Relaxed point defects in Ag2ZnSnTeS3 (Cm)

Each is one defect in a periodic cell, named by the atoms that it adds and removes. Nearby atoms may have rearranged, and its site needn't be the most stable one. Unless it was free, the lattice is the bulk crystal's, which may come from another functional.

One S vacancy (Ag12S17Sn6Te6Zn6, charge -2), loosely relaxed in r2SCAN+rVV10:
47
Lattice="8.107 -3.8902 6.1826 -8.1132 3.8902 6.1965 -8.1101 -7.7804 0.0069" pbc="T T T"
S -6.038 -5.858 1.281
S -2.09 -1.903 1.569
Zn -5.531 -7.79 2.525
Zn -1.879 -3.884 2.734
Sn -6.115 -3.984 2.863
Sn -1.777 0.04 3.236
S -8.156 -4.142 4.174
S -0.043 -3.682 4.239
S -4.112 -0.204 4.256
Te -0.336 -7.738 4.453
Te -3.91 -4.125 4.498
Te 4.206 -3.68 4.505
Te -8.122 -0.112 4.597
Te -11.98 -3.858 4.657
Te -6.289 -7.772 4.932
Ag -7.961 -5.765 6.131
Ag -0.088 -5.497 6.056
Ag -8.084 -2.507 6.098
Ag 0.051 -1.946 6.112
Ag -12.016 -1.412 6.111
Ag -3.945 1.48 6.077
Ag -0.172 -9.896 6.249
Ag -4.202 -9.186 6.199
Ag -4.169 -6.366 6.219
Ag 4.02 -5.932 6.249
Ag -4.12 -1.828 6.171
Ag -8.247 2.168 6.228
S -10.017 -5.935 7.54
S -6.04 1.943 7.505
S -10.038 -1.901 7.598
S -2.011 -1.9 7.631
S -2.223 -9.723 7.686
S -2.093 -5.843 7.652
S 1.912 -5.835 7.68
S -6.133 -1.962 7.734
S 1.948 -2.031 7.927
S -6.089 -5.753 7.966
Zn -1.967 -7.827 8.96
Sn -10.789 -3.922 8.971
Zn -1.861 0.043 8.979
Sn -2.176 -3.863 9.103
Sn -6.127 0.081 9.094
Zn 2.1 -3.988 9.169
Zn -6.234 -3.809 9.226
Sn -6.152 -7.795 9.304
S -4.211 -3.651 10.44
S -0.113 0.001 10.554

One Ag vacancy (Ag11S18Sn6Te6Zn6, charge -1), relaxed in r2SCAN+rVV10:
47
Lattice="8.107 -3.8902 6.1826 -8.1132 3.8902 6.1965 -8.1101 -7.7804 0.0069" pbc="T T T"
S -6.218 -5.809 1.418
S -1.984 -1.948 1.479
Zn -5.965 -7.687 2.781
Zn -1.891 -3.868 2.832
Sn -6.117 -3.914 2.915
Sn -2.044 0.075 2.881
S -4.108 -7.788 4.216
S -4.081 0.007 4.22
S -8.14 -3.872 4.256
S -0.033 -3.926 4.258
Te -7.972 -7.78 4.542
Te -12.024 -3.869 4.543
Te 4.22 -3.873 4.534
Te -7.976 -0.001 4.54
Te -3.914 -3.876 4.55
Te 0.1 -8.052 4.659
Ag 0.007 -5.694 6.078
Ag -8.118 2.299 6.106
Ag -3.959 -9.388 6.229
Ag -4.05 -6.176 6.175
Ag 4.056 -6.138 6.194
Ag -8.114 -5.52 6.203
Ag -8.124 -2.257 6.205
Ag -0.017 -2.262 6.182
Ag -4.102 -1.611 6.193
Ag -4.089 1.644 6.175
Ag -12.244 -1.631 6.255
S -1.864 -9.677 7.601
S 2.063 -1.969 7.639
S -10.143 -5.851 7.674
S -1.991 -5.871 7.656
S -6.052 -5.8 7.681
S 2.03 -5.808 7.668
S -6.091 -1.977 7.724
S -10.136 -1.919 7.695
S -2.031 -1.923 7.668
S -6.102 1.995 7.666
Zn -1.898 -7.825 9.002
Zn 2.154 -3.89 9.005
Zn -1.826 -0.002 9.028
Sn -6.159 -7.788 9.124
Zn -6.041 -3.898 9.114
Sn -2.088 -3.907 9.109
Sn -6.118 0.032 9.13
Sn -10.139 -3.89 9.164
S -4.103 -3.894 10.45
S -8.135 -7.66 10.472

One Zn vacancy (Ag12S18Sn6Te6Zn5, charge -2), relaxed in r2SCAN+rVV10:
47
Lattice="8.107 -3.8902 6.1826 -8.1132 3.8902 6.1965 -8.1101 -7.7804 0.0069" pbc="T T T"
S -6.035 -5.798 1.485
S -2.042 -1.972 1.52
Sn -6.146 -3.89 2.873
Zn -1.901 -3.889 2.873
Sn -1.989 -0.009 3.02
S -4.194 -7.795 4.158
Te -7.718 -7.758 4.265
S -8.146 -3.886 4.274
S -0.036 -3.883 4.278
S -4.083 0.013 4.253
Te 0.146 -7.833 4.536
Te 4.161 -3.905 4.542
Te -12.033 -3.882 4.612
Te -3.959 -3.897 4.552
Te -7.985 0.03 4.564
Ag -4.049 -9.315 6.14
Ag -4.04 -6.274 6.129
Ag -8.171 -5.774 6.101
Ag -0.031 -1.977 6.071
Ag 4.025 -6.15 6.206
Ag -0.019 -5.573 6.154
Ag -8.138 -2.243 6.196
Ag -4.068 -1.642 6.189
Ag -12.193 -1.535 6.213
Ag -4.092 1.571 6.25
Ag 0.005 -10.043 6.299
Ag -8.077 2.263 6.289
S -2.073 -9.715 7.712
S -10.102 -5.852 7.701
S -6.066 -5.854 7.657
S -2.029 -5.881 7.668
S 2.011 -5.724 7.689
S -6.078 -2.047 7.681
S -10.125 -1.918 7.707
S -1.99 -1.893 7.659
S 2.031 -1.94 7.669
S -6.052 1.929 7.708
Zn -5.958 -3.953 9.019
Zn 2.159 -3.837 9.037
Zn -1.904 -7.801 9.064
Sn -2.041 -3.888 9.084
Sn -6.152 -0.005 9.067
Zn -1.907 0.016 9.057
Sn -6.121 -7.779 9.16
Sn -10.247 -3.883 9.196
S -4.068 -3.874 10.395
S -0.043 -0.002 10.483

One Sn vacancy (Ag12S18Sn5Te6Zn6, charge -4), relaxed in r2SCAN+rVV10:
47
Lattice="8.107 -3.8902 6.1826 -8.1132 3.8902 6.1965 -8.1101 -7.7804 0.0069" pbc="T T T"
S -6.041 -5.869 1.472
S -2.01 -1.925 1.509
Zn -1.826 -3.941 2.77
Zn -5.697 -7.783 2.898
Sn -2.036 0.066 2.925
Sn -6.1 -3.934 2.952
S -3.886 -7.76 4.169
Te -0.289 -7.797 4.176
S -4.12 -0.017 4.182
S -8.132 -3.904 4.291
S -0.007 -3.874 4.308
Te -7.895 -7.72 4.469
Te -12.03 -3.907 4.637
Te -3.893 -3.869 4.568
Te 4.227 -3.903 4.57
Te -7.965 -0.072 4.551
Ag -0.007 -5.895 6.048
Ag 0.063 -9.648 6.103
Ag -4.184 -9.267 6.072
Ag -4.207 -6.3 6.112
Ag 4.03 -6.18 6.192
Ag -0.033 -2.134 6.158
Ag -4.082 -1.617 6.209
Ag -11.981 -1.483 6.247
Ag -3.904 1.462 6.232
Ag -8.086 2.186 6.208
Ag -8.241 -5.585 6.299
Ag -8.262 -2.288 6.323
S -2.047 -9.66 7.635
S -2.042 -5.9 7.648
S -6.063 -5.795 7.728
S 1.992 -5.842 7.666
S -2.006 -1.967 7.717
S 2.027 -1.958 7.689
S -6.069 -1.947 7.714
S -6.032 1.966 7.68
S -10.172 -5.885 7.763
S -10.167 -1.921 7.799
Zn 2.117 -3.902 8.987
Zn -1.833 0.062 8.976
Zn -1.909 -7.791 9.054
Sn -2.099 -3.958 9.126
Sn -6.112 -7.757 9.173
Zn -6.184 -3.872 9.192
Sn -6.103 0.019 9.159
S -4.161 -3.901 10.398
S -0.013 -0.011 10.509

One Sn vacancy (Ag12S18Sn5Te6Zn6, charge -3, atomic moments summing to 0.7 μB), relaxed in r2SCAN+rVV10:
47
Lattice="8.107 -3.8902 6.1826 -8.1132 3.8902 6.1965 -8.1101 -7.7804 0.0069" pbc="T T T"
S -6.003 -5.858 1.465
S -1.981 -1.952 1.527
Zn -1.83 -3.974 2.789
Zn -5.725 -7.776 2.882
Sn -6.101 -3.925 2.95
Sn -2.021 0.052 2.919
S -3.845 -7.815 4.116
Te -0.264 -7.829 4.158
S -4.094 -0.05 4.195
S -8.133 -3.902 4.282
S -0.012 -3.922 4.337
Te -7.894 -7.707 4.497
Te -12.034 -3.91 4.649
Te -3.908 -3.92 4.595
Te 4.212 -3.861 4.582
Te -7.977 -0.064 4.568
Ag -4.297 -6.363 6.008
Ag -4.228 -9.247 6.055
Ag 0.001 -5.964 6.072
Ag -0.027 -2.147 6.144
Ag 0.061 -9.627 6.163
Ag 4.065 -6.173 6.212
Ag -4.061 -1.624 6.218
Ag -11.927 -1.479 6.216
Ag -3.919 1.45 6.228
Ag -8.087 2.229 6.165
Ag -8.252 -5.543 6.309
Ag -8.309 -2.316 6.314
S -2.067 -9.659 7.644
S -2.07 -5.899 7.633
S -6.044 -5.79 7.711
S 2.007 -5.835 7.675
S 2.02 -1.955 7.71
S -6.081 -1.934 7.705
S -1.991 -1.945 7.726
S -6.051 1.973 7.68
S -10.187 -5.863 7.752
S -10.176 -1.968 7.838
Zn 2.122 -3.903 9.015
Zn -1.83 0.091 8.971
Zn -1.923 -7.777 9.056
Sn -2.085 -3.952 9.108
Sn -6.104 -7.741 9.179
Zn -6.142 -3.852 9.169
Sn -6.125 0.025 9.155
S -4.136 -3.849 10.409
S -8.125 -7.71 10.525

One interstitial S atom (Ag12S19Sn6Te6Zn6, charge -2), relaxed in r2SCAN+rVV10:
49
Lattice="8.107 -3.8902 6.1826 -8.1132 3.8902 6.1965 -8.1101 -7.7804 0.0069" pbc="T T T"
S -2.037 -1.85 1.586
S -6.434 -6.392 1.775
Sn -6.125 -3.91 2.438
Zn -1.983 -3.927 2.757
Sn -2.078 0.055 3.101
Zn -5.982 -8.096 3.166
Zn -6.045 0.319 3.301
S -8.131 -3.884 3.978
S -0.05 -3.868 4.1
Te 4.217 -4.127 4.349
Te -4.08 -3.925 4.321
S -4.011 -7.927 4.375
Te -11.986 -3.617 4.429
S -4.068 0.172 4.506
Te -8.255 0.19 4.71
Te 0.537 -7.838 4.762
Te 0.06 -0.086 4.811
Ag -8.309 -2.314 5.922
Ag 0.249 -5.394 6.044
Ag -8.324 -5.337 6.004
Ag -4.096 -6.079 6.102
Ag 3.945 -2.002 6.102
Ag -4.091 -1.798 6.095
Ag -0.126 -10.136 6.203
Ag -12.164 -5.682 6.24
Ag 0.284 -2.479 6.241
Ag -8.129 2.479 6.316
S 2.94 -7.778 6.364
Ag 3.833 -5.423 6.707
Ag -12.306 -2.313 6.809
S -1.933 -5.911 7.377
S -6.204 -2.063 7.45
S -1.931 -1.925 7.414
S -6.191 -5.754 7.469
S -2.144 -9.755 7.697
S -10.12 -5.805 7.713
S -6.082 1.87 7.72
S -10.046 -2.057 7.765
S 2.106 -1.88 7.843
S 1.707 -5.286 8.065
Zn -5.843 -3.91 8.838
Sn -1.988 -3.924 8.824
Zn -1.862 -0.058 8.823
Zn -1.902 -7.73 8.851
Sn -6.144 -0.193 8.987
Sn -6.141 -7.573 9.073
Sn -9.949 -3.96 9.374
S -3.961 -3.897 10.049
S -0.083 0.033 10.334

One interstitial S atom (Ag12S19Sn6Te6Zn6, charge -1, atomic moments summing to 0.7 μB), loosely relaxed in r2SCAN+rVV10:
49
Lattice="8.107 -3.8902 6.1826 -8.1132 3.8902 6.1965 -8.1101 -7.7804 0.0069" pbc="T T T"
S -2.047 -1.865 1.558
S -6.448 -6.351 1.789
Sn -6.145 -3.884 2.59
Zn -1.992 -3.915 2.76
Zn -5.887 -8.124 3.094
Sn -2.046 0.043 3.079
Zn -5.957 0.337 3.231
S -8.171 -3.887 4.028
S -0.06 -3.881 4.099
S -3.966 -7.922 4.364
Te 4.208 -4.097 4.356
Te -4.04 -3.914 4.389
Te -12.001 -3.606 4.431
S -4.026 0.16 4.489
Te -8.166 0.156 4.647
Te -7.971 -7.847 4.736
Te 0.461 -7.846 4.705
Ag -8.299 -5.378 6.038
Ag 0.192 -5.403 6.04
Ag -8.313 -2.295 5.956
Ag -4.113 -6.105 6.108
Ag 3.949 -1.991 6.101
Ag -4.098 -1.767 6.132
Ag -0.16 -10.153 6.206
Ag -12.146 -5.682 6.201
Ag 0.241 -2.442 6.19
Ag -8.155 2.425 6.275
S 2.919 -7.811 6.522
Ag 3.789 -5.457 6.658
Ag -12.379 -2.342 6.827
S -1.953 -5.895 7.401
S -1.926 -1.911 7.424
S -6.175 -5.746 7.496
S -6.206 -2.067 7.465
S -2.151 -9.75 7.703
S -10.124 -5.819 7.708
S -10.077 -2.041 7.75
S -6.077 1.86 7.671
S 2.088 -1.862 7.799
S 1.726 -5.309 8.031
Sn -1.998 -3.905 8.844
Zn -1.855 -0.061 8.84
Zn -1.911 -7.724 8.851
Zn -5.806 -3.901 8.865
Sn -6.156 -0.181 8.977
Sn -6.149 -7.582 9.076
Sn -9.953 -3.955 9.318
S -3.945 -3.871 10.118
S -0.084 0.036 10.354

One interstitial Te atom (Ag12S18Sn6Te7Zn6, charge -2), loosely relaxed in r2SCAN+rVV10:
49
Lattice="8.107 -3.8902 6.1826 -8.1132 3.8902 6.1965 -8.1101 -7.7804 0.0069" pbc="T T T"
S -2.1 -1.534 1.563
S -6.131 -6.026 1.766
Zn -2 -3.433 2.98
Zn -6.027 -7.887 3.124
Sn -6.007 -3.985 3.07
Sn -2.018 0.315 3.053
Sn -2.019 -7.519 3.155
S -0.098 -4.122 4.112
S -8.082 -3.927 4.307
S -4.058 0.264 4.346
S -4.198 -7.917 4.444
Te 0.697 -7.842 4.642
Te 4.188 -4.043 4.632
Te -12.029 -3.722 4.599
Te -7.895 0.059 4.583
Te -8.067 -7.78 4.762
Te -3.88 -3.793 4.795
Ag 3.144 -6.365 5.632
Ag 0.197 -2.537 5.984
Ag -0.02 -10.075 6.238
Ag -4.002 -6.198 6.244
Ag 0.283 -5.588 6.241
Ag -7.936 -2.248 6.218
Ag -3.869 -1.368 6.226
Ag -3.999 -9.571 6.285
Ag -8.463 -5.48 6.344
Ag -8.2 2.34 6.252
Ag -4.049 1.821 6.373
S -10.296 -2.907 6.844
Te -10.841 -0.554 6.934
S -6.174 -5.875 7.485
S -1.834 -5.858 7.547
S -1.773 -1.828 7.544
S 2.016 -2.066 7.633
S -5.967 -1.85 7.571
S -1.96 -9.449 7.738
S -6.16 2.012 7.773
S 2.237 -5.835 7.918
S -10.249 -5.872 8.017
Zn -5.904 -3.921 8.692
Sn -1.844 -3.828 8.927
Sn -6.103 -7.794 9.045
Zn -1.811 -7.567 9.109
Zn 2.224 -3.838 9.124
Zn -1.869 -0.075 9.082
Sn -6.094 0.012 9.144
S -3.967 -3.934 9.927
S -8.13 -7.772 10.451
Ag -5.252 -5.431 11.808

One interstitial Te atom (Ag12S18Sn6Te7Zn6, charge -1, atomic moments summing to 0.7 μB), loosely relaxed in r2SCAN+rVV10:
49
Lattice="8.107 -3.8902 6.1826 -8.1132 3.8902 6.1965 -8.1101 -7.7804 0.0069" pbc="T T T"
S -2.097 -1.528 1.52
S -6.143 -5.978 1.74
Zn -1.959 -3.372 2.983
Sn -1.995 0.323 3.009
Zn -5.989 -7.856 3.078
Sn -6.026 -3.948 3.068
S -0.083 -4.067 4.142
S -8.1 -3.902 4.311
S -4.035 0.216 4.302
S -4.131 -7.816 4.401
Te 0.589 -7.784 4.585
Te 4.187 -4.012 4.645
Te -12.063 -3.758 4.582
Te -7.871 0.062 4.592
Te -8.019 -7.792 4.727
Te -3.875 -3.78 4.765
Ag 3.238 -6.364 5.717
Ag 0.156 -2.493 6.043
Ag 0.008 -10.023 6.235
Ag -4.005 -9.509 6.24
Ag 0.23 -5.563 6.247
Ag -7.958 -2.241 6.232
Ag -3.867 -1.385 6.217
Ag -4.01 -6.143 6.268
Ag -8.436 -5.511 6.284
Ag -4.108 1.771 6.301
Ag -8.169 2.338 6.257
S -10.255 -2.969 7.035
Te -10.797 -0.615 7
S -6.176 -5.846 7.499
S -1.869 -5.843 7.594
S 2.043 -2.006 7.635
S -1.813 -1.896 7.587
S -5.969 -1.813 7.559
S -1.964 -9.435 7.705
S -6.135 2.026 7.772
S -10.254 -6.059 7.896
S 2.182 -5.817 7.877
Zn -5.908 -3.861 8.668
Sn -6.123 -7.76 9.045
Sn -1.879 -3.857 9.014
Zn -1.835 -7.588 9.111
Zn 2.23 -3.809 9.096
Zn -1.863 -0.17 9.126
Sn -6.09 0.031 9.151
Sn -10.101 -4.008 9.326
S -4.04 -3.918 9.992
S -8.113 -7.757 10.47
Ag -5.243 -5.416 11.823

One interstitial Ag atom (Ag13S18Sn6Te6Zn6, charge +1), relaxed in r2SCAN+rVV10:
49
Lattice="8.107 -3.8902 6.1826 -8.1132 3.8902 6.1965 -8.1101 -7.7804 0.0069" pbc="T T T"
S -6.022 -5.842 1.482
S -1.794 -1.964 1.546
Zn -5.944 -7.752 2.832
Zn -1.93 -3.911 2.852
Sn -6.138 -3.902 2.961
Sn -2.013 0.025 2.971
S -4.08 -7.86 4.232
S -8.188 -3.892 4.228
S -0.055 -3.921 4.234
S -4.065 -0.03 4.231
Te 4.118 -3.874 4.523
Te 0.135 -7.906 4.559
Te -7.915 -7.748 4.586
Te -12.07 -3.895 4.559
Te -3.932 -3.881 4.556
Te -7.936 -0.019 4.554
Ag 2.121 -5.915 4.864
Ag -8.08 2.332 6.019
Ag -4.12 -6.192 6.084
Ag -0.034 -2.277 6.127
Ag -4.06 1.607 6.147
Ag -4.113 -9.413 6.233
Ag -8.159 -5.481 6.207
Ag -8.154 -2.292 6.179
Ag -12.155 -1.61 6.155
Ag -4.081 -1.622 6.201
Ag 0.005 -10.159 6.325
Ag -0.189 -5.559 6.291
Ag 4.303 -6.2 6.445
S -6.072 -5.807 7.627
S -6.104 -1.947 7.642
S -2.016 -1.921 7.641
S -6.081 2.059 7.587
S -2.049 -9.704 7.676
S -10.16 -5.859 7.674
S -2.151 -5.868 7.692
S 2.044 -5.808 7.688
S 1.981 -1.963 7.668
S -10.139 -1.909 7.665
Zn -1.95 -7.791 9.03
Zn -5.919 -3.922 8.963
Zn 2.182 -3.857 9.021
Zn -1.936 -0.022 8.987
Sn -6.185 0.107 9.004
Sn -6.147 -7.76 9.104
Sn -10.185 -3.874 9.097
Sn -2.017 -3.876 9.102
S -8.197 -7.669 10.392
S -4.045 -3.879 10.428

One interstitial Zn atom (Ag12S18Sn6Te6Zn7, charge +2), relaxed in r2SCAN+rVV10:
49
Lattice="8.107 -3.8902 6.1826 -8.1132 3.8902 6.1965 -8.1101 -7.7804 0.0069" pbc="T T T"
S -1.99 -1.889 1.403
S -5.98 -5.783 1.472
Zn -6.006 -7.68 2.824
Sn -6.078 -3.807 2.912
Zn -2.022 -3.638 2.863
Sn -2.064 0.062 2.904
S 0.073 -3.846 4.06
S -8.113 -4.035 4.187
S -4.115 0.02 4.174
S -4.202 -7.772 4.3
Te 0.091 -7.814 4.504
Te -11.926 -3.882 4.529
Te 0.113 -0.082 4.54
Te -3.916 -3.886 4.595
Te 4.347 -3.826 4.602
Te -7.964 -0.015 4.59
Ag -8.728 -2.331 5.86
Ag -0.022 -5.406 6.114
Ag -12.237 -1.611 6.055
Ag -4.023 -1.572 6.116
Ag -4.028 1.603 6.117
Ag -8.072 2.301 6.123
Ag -4.009 -6.177 6.229
Ag 4.02 -6.091 6.207
Ag -8.073 -5.604 6.168
Ag -0.087 -2.323 6.207
Ag 0.062 -10.164 6.315
Ag -4.144 -9.368 6.268
S -2.008 -9.665 7.614
S -10.104 -5.961 7.615
S -6.042 -5.79 7.648
S -1.966 -5.826 7.65
S 2.002 -5.758 7.621
S -6.004 2.117 7.591
S -2.073 -1.924 7.676
S 1.962 -1.944 7.679
S -6.093 -1.847 7.71
S -10.158 -1.994 7.833
Zn -8.083 -1.93 8.916
Zn -1.843 -7.763 8.957
Zn -5.833 -3.925 8.981
Zn 2.121 -3.873 8.993
Zn -1.799 -0.048 9.026
Sn -6.048 -7.755 9.128
Sn -2.035 -3.882 9.128
Sn -5.844 0.235 9.088
Sn -10.343 -4.132 9.175
S -8.072 -7.687 10.444
S -4.074 -3.785 10.436

One interstitial Zn atom (Ag12S18Sn6Te6Zn7, charge +1, atomic moments summing to 0.7 μB), loosely relaxed in r2SCAN+rVV10:
49
Lattice="8.107 -3.8902 6.1826 -8.1132 3.8902 6.1965 -8.1101 -7.7804 0.0069" pbc="T T T"
S -1.998 -1.825 1.381
S -5.996 -5.79 1.469
Zn -2.015 -3.652 2.745
Zn -6.028 -7.677 2.839
Sn -6.062 -3.817 2.914
Sn -2.078 0.084 2.923
S 0.059 -3.821 4.033
S -8.102 -4.049 4.189
S -4.137 0.001 4.172
S -4.331 -7.758 4.381
Te -11.934 -3.89 4.532
Te 0.09 -0.075 4.53
Te 0.225 -7.775 4.572
Te -3.876 -3.85 4.553
Te 4.35 -3.848 4.568
Te -7.934 -0.016 4.614
Ag -8.733 -2.352 5.846
Ag -0.02 -5.38 6.094
Ag -12.213 -1.613 6.083
Ag -4.069 -1.577 6.146
Ag -4.028 1.578 6.108
Ag -8.062 2.316 6.13
Ag -3.988 -6.122 6.213
Ag 3.994 -6.098 6.217
Ag -8.035 -5.592 6.199
Ag -0.078 -2.32 6.186
Ag 0.038 -10.139 6.291
Ag -4.158 -9.41 6.254
S -10.092 -6.081 7.526
S -2.023 -9.654 7.615
S 1.99 -5.753 7.639
S -5.996 2.125 7.589
S -1.948 -5.842 7.653
S -6.007 -5.748 7.674
S -2.069 -1.973 7.663
S -6.11 -1.852 7.735
S 1.953 -1.936 7.69
S -10.144 -1.912 7.812
Zn -1.841 -7.767 8.964
Zn 2.11 -3.864 8.998
Zn -8.126 -1.969 8.965
Zn -1.787 -0.07 8.978
Sn -6.043 -7.732 9.122
Zn -5.826 -3.901 9.05
Sn -2.006 -3.905 9.135
Sn -5.859 0.237 9.079
Sn -10.389 -4.199 9.2
S -8.075 -7.692 10.428
S -4.025 -3.796 10.456

One interstitial Sn atom (Ag12S18Sn7Te6Zn6, charge +4), loosely relaxed in r2SCAN+rVV10:
49
Lattice="8.107 -3.8902 6.1826 -8.1132 3.8902 6.1965 -8.1101 -7.7804 0.0069" pbc="T T T"
S -1.968 -1.786 1.408
S -5.938 -5.781 1.479
Zn -6.023 -7.661 2.828
Sn -6.07 -3.792 2.904
Sn -2.104 0.172 2.908
Zn -2.074 -3.232 3.097
S -8.106 -4.12 4.14
S 0.105 -3.671 4.126
S -4.15 0.025 4.177
S -4.26 -7.846 4.334
Te 0.088 -8.065 4.498
Te 0.092 -0.059 4.539
Te -11.867 -3.915 4.558
Te -3.941 -3.949 4.644
Te 4.396 -3.828 4.656
Te -7.974 -0.148 4.693
Ag -8.967 -2.506 5.783
Ag -12.325 -1.625 5.97
Ag -0.004 -5.712 6.105
Ag -3.906 -1.577 6.065
Ag -4.034 1.556 6.146
Ag -8.068 2.237 6.066
Ag -3.984 -6.288 6.237
Ag -8.06 -5.559 6.192
Ag -4.228 -9.416 6.339
Ag 4.047 -6.09 6.26
Ag -0.133 -2.167 6.283
Ag 0.086 -10.309 6.446
S -2.026 -9.622 7.565
S -10.081 -6.099 7.584
S -6.022 -5.85 7.633
S -1.972 -5.832 7.638
S 2.008 -5.75 7.616
S -6.015 2.154 7.566
S -2.117 -1.963 7.744
S 1.903 -1.977 7.751
S -6.092 -1.82 7.772
S -10.216 -2.166 7.875
Zn -1.836 -7.752 8.927
Zn -5.622 -4.027 8.903
Zn 2.056 -3.91 9.048
Sn -8.141 -1.937 9.132
Zn -1.764 -0.11 9.072
Sn -5.717 0.349 9.101
Sn -6.001 -7.785 9.172
Sn -10.458 -4.36 9.18
Sn -1.986 -3.933 9.165
S -8.042 -7.66 10.486
S -4.033 -3.74 10.463

One interstitial Sn atom (Ag12S18Sn7Te6Zn6, charge +2), loosely relaxed in r2SCAN+rVV10:
49
Lattice="8.107 -3.8902 6.1826 -8.1132 3.8902 6.1965 -8.1101 -7.7804 0.0069" pbc="T T T"
S -5.988 -5.828 1.514
S -1.937 -2.013 1.612
Sn -5.923 -3.684 2.799
Zn -5.924 -7.758 2.911
Zn -1.85 -3.922 2.969
Sn -2.058 -7.757 3.115
Sn -2.216 -0.092 3.053
Ag -8.226 -5.759 3.195
S -8.105 -3.388 3.86
S -4.128 -7.686 4.35
S 0.013 -3.807 4.352
S -4.17 -0.009 4.429
Te -3.914 -3.855 4.626
Te 0.123 -7.776 4.721
Te -11.866 -3.926 4.676
Te 4.218 -3.839 4.658
Te -7.995 -0.017 4.699
Te 0.084 -0.134 4.805
Ag -4.355 -9.344 6.168
Ag 4.261 -6.14 6.207
Ag -4.257 -6.067 6.281
Ag 0.02 -5.48 6.268
Ag -8.098 -2.351 6.31
Ag -12.043 -1.652 6.253
Ag -4.066 -1.647 6.333
Ag -8.068 2.235 6.301
Ag -0.088 -9.995 6.411
Sn -8.083 -5.275 6.395
Ag -4.01 1.615 6.351
Ag -0.017 -2.543 6.517
S -2.113 -5.743 7.587
S 2.188 -5.616 7.567
S -2.242 -9.801 7.697
S -6.069 -1.978 7.804
S -10.092 -1.948 7.81
S -2.039 -1.913 7.82
S -6.045 2.001 7.78
S -10.122 -5.93 7.9
S 2.023 -1.953 7.86
S -6.066 -5.868 7.966
Zn -2.07 -7.68 8.854
Sn -2.07 -3.914 9.223
Zn 2.114 -3.902 9.155
Zn -5.968 -3.825 9.228
Zn -1.844 -0.09 9.237
Sn -6.07 0.013 9.228
Sn -6.081 -7.868 9.417
S -4.084 -3.905 10.555
S -8.127 -7.746 10.656

S in place of one Ag atom (Ag11S19Sn6Te6Zn6, charge +1), relaxed in r2SCAN+rVV10:
48
Lattice="8.107 -3.8902 6.1826 -8.1132 3.8902 6.1965 -8.1101 -7.7804 0.0069" pbc="T T T"
S -2.021 -1.989 1.419
S -6.239 -5.888 1.709
Zn -1.88 -3.908 2.769
Zn -5.965 -7.986 2.993
Sn -6.152 -3.663 3.033
Sn -2.056 -0.223 3.081
S -4.042 -7.818 4.238
S -0.044 -3.876 4.208
S -4.144 -0.035 4.241
Te 0.113 -7.933 4.441
S -8.14 -3.815 4.368
Te -12.076 -3.91 4.529
Te -3.897 -3.933 4.515
Te 4.268 -3.934 4.487
Te -7.975 0.093 4.504
Te -7.974 -7.802 4.669
Ag -0.024 -5.665 5.98
Ag -8.131 2.405 6.108
Ag -3.766 -9.474 6.176
Ag -3.951 -6.22 6.167
Ag 3.991 -6.201 6.153
Ag -8.103 -5.498 6.241
Ag -8.242 -2.067 6.247
Ag -4.102 -1.685 6.187
Ag -12.432 -1.636 6.164
Ag -4.146 1.602 6.165
Ag 0.116 -2.325 6.251
S -0.009 -10.173 6.96
S -10.184 -5.861 7.577
S -5.992 -5.787 7.57
S -1.948 -5.829 7.642
S 1.982 -5.755 7.603
S 2.252 -1.955 7.565
S -10.335 -1.897 7.602
S -6.123 -1.945 7.63
S -2.003 -1.938 7.57
S -6.126 1.959 7.665
S -1.81 -9.712 7.921
Zn -1.845 -0.009 8.909
Sn -6.121 -7.752 9.012
Sn -10.169 -3.895 9.03
Zn -6.004 -3.87 8.959
Zn 2.137 -3.83 8.959
Sn -2.088 -3.844 9.091
Sn -6.103 -0.013 9.123
Zn -1.878 -7.517 9.186
S -8.119 -7.699 10.296
S -4.141 -3.905 10.375

S in place of one Zn atom (Ag12S19Sn6Te6Zn5, charge +2), loosely relaxed in r2SCAN+rVV10:
48
Lattice="8.107 -3.8902 6.1826 -8.1132 3.8902 6.1965 -8.1101 -7.7804 0.0069" pbc="T T T"
S -6.208 -5.658 1.318
S -2.001 -1.98 1.473
Zn -1.984 -3.907 2.815
Sn -6.206 -3.834 2.831
Sn -1.88 -0.013 2.88
S -5.523 -8.046 3.234
S -8.211 -3.916 4.244
S -0.119 -3.913 4.212
S -3.844 -0.064 4.31
S -3.938 -7.716 4.545
Te -4.025 -3.898 4.495
Te 4.099 -3.863 4.451
Te -7.589 -7.76 4.601
Te 0.133 -7.712 4.604
Te -12.077 -3.891 4.633
Te -7.87 -0.055 4.6
Ag -8.239 2.267 6.015
Ag -0.057 -10.029 6.065
Ag 0.068 -2.327 6.133
Ag -12.326 -1.523 6.122
Ag 4.048 -6.077 6.164
Ag -8.159 -5.419 6.219
Ag 0.052 -5.374 6.236
Ag -8.189 -2.358 6.2
Ag -4.065 -1.69 6.238
Ag -4.247 1.549 6.157
Ag -4.075 -9.558 6.283
Ag -4.099 -5.932 6.351
S -6.292 1.723 7.484
S -10.222 -5.837 7.621
S -6.107 -2.127 7.644
S -10.237 -1.907 7.622
S -1.948 -1.923 7.619
S -1.985 -9.697 7.688
S -1.981 -5.879 7.685
S -6.152 -5.822 7.749
S 2.08 -5.667 7.689
S 2.032 -1.982 7.741
Sn -10.082 -3.856 9.044
Sn -6.22 -0.116 9.023
Zn -1.997 0.006 8.951
Zn -1.99 -7.791 9.062
Zn -5.896 -3.927 9.092
Sn -1.957 -3.887 9.103
Zn 2.336 -3.861 9.113
Sn -6.158 -7.794 9.184
S -3.984 -3.822 10.426
S -0.162 0.034 10.392
